Relaxed surfaces of Mo2TiIn (P4/nmm)

Miller indices refer to the conventional cell with roughly a = 3.2 Å, c = 14.1 Å. A slab's termination, or an adsorbate's site, needn't be the most stable one. Unless it was free, the lattice is the bulk crystal's, which may come from another functional.

A (001) slab (2 In, 4 Mo and 2 Ti atoms), relaxed in r2SCAN with the first 4 atoms held:
8
Lattice="3.1663 0 0 0 3.1663 0 0 0 26.2313" pbc="T T F"
Mo 2.375 2.375 10.796
Mo 0.792 0.792 12.287
Mo 2.375 2.375 13.945
Mo 0.792 0.792 15.435
In 2.375 2.375 7.422
Ti 0.792 0.792 9.216
Ti 2.375 2.375 17.015
In 0.792 0.792 18.81
